Relaxed surfaces of Sc5S7 (C2/m)

Miller indices refer to the conventional cell with roughly a = 12.1 Å, b = 3.6 Å, c = 11.1 Å, beta = 104.3°. A slab's termination, or an adsorbate's site, needn't be the most stable one. Unless it was free, the lattice is the bulk crystal's, which may come from another functional.

A (101) slab (21 S and 15 Sc atoms), relaxed in r2SCAN+rVV10 with the first 12 atoms held:
36
Lattice="3.5696 0 0 0 18.2018 0 0 0 24.9078" pbc="T T F"
S 1.785 17.097 10.976
S 0 2.204 11.219
S 0 5.522 11.783
Sc 1.785 7.349 12.208
Sc 1.785 14.685 12.357
Sc 0 0 12.454
S 0 9.101 12.454
Sc 1.785 3.517 12.551
Sc 1.785 10.853 12.7
S 0 12.68 13.125
S 0 15.998 13.688
S 1.785 1.105 13.932
S 1.785 15.552 7.621
S 0 11.758 7.657
S 1.785 0.728 8.249
S 1.785 4.32 8.576
Sc 0 2.401 8.742
Sc 1.785 13.281 8.68
Sc 0 16.726 8.943
Sc 0 5.997 9.31
S 1.785 7.917 9.388
Sc 0 9.954 9.41
S 0 14.41 10.349
S 1.785 11.378 10.377
S 1.785 6.824 14.531
S 0 3.792 14.559
Sc 0 8.247 15.498
S 1.785 10.285 15.52
Sc 0 12.205 15.598
Sc 0 1.476 15.965
Sc 1.785 4.921 16.228
Sc 0 15.8 16.166
S 1.785 13.882 16.332
S 1.785 17.474 16.659
S 1.785 2.65 17.287
S 0 6.444 17.251

A (31-1) slab (28 S and 20 Sc atoms), relaxed in r2SCAN+rVV10:
48
Lattice="8.0448 0 0 3.6359 10.7234 0 0 0 24.636" pbc="T T F"
S 4.914 2.44 7.229
Sc 2.471 2.454 8.027
S 8.239 3.978 8.045
S 8.272 0.809 8.096
S 3.296 5.201 8.214
Sc 5.766 4.59 8.252
Sc 5.744 0.372 8.409
S 6.884 10.57 8.49
S 6.567 7.052 8.592
Sc 9.073 6.32 8.681
S 10.215 8.705 8.924
Sc 4.719 9.285 9.146
Sc 7.959 2.381 10.267
S 2.471 2.684 10.429
S 5.877 4.171 10.698
S 5.826 0.964 10.808
Sc 3.425 4.993 10.789
Sc 3.329 0.392 10.99
S 9.142 5.854 11.042
Sc 6.743 6.63 11.163
S 4.442 10.636 11.216
S 4.284 7.4 11.294
Sc 10.322 9.179 11.617
S 7.767 8.886 11.803
S 8.124 2.894 12.833
Sc 5.569 2.601 13.019
S 3.562 4.381 13.342
S 3.405 1.145 13.42
Sc 9.148 5.151 13.473
Sc 0.882 0.665 13.646
S 6.749 5.927 13.594
S 6.429 0.093 13.828
Sc 4.421 6.788 13.847
S 10.014 7.609 13.938
S 5.376 9.096 14.207
Sc 7.932 9.4 14.369
Sc 3.127 2.496 15.49
S 5.676 3.075 15.712
S 9.324 4.728 16.044
Sc 6.818 5.461 15.955
S 0.963 1.21 16.146
Sc 6.511 0.685 16.227
S 4.55 6.58 16.422
Sc 10.125 7.19 16.384
S 3.983 0.248 16.54
S 7.652 7.802 16.592
Sc 5.375 9.327 16.609
S 10.977 9.34 17.407
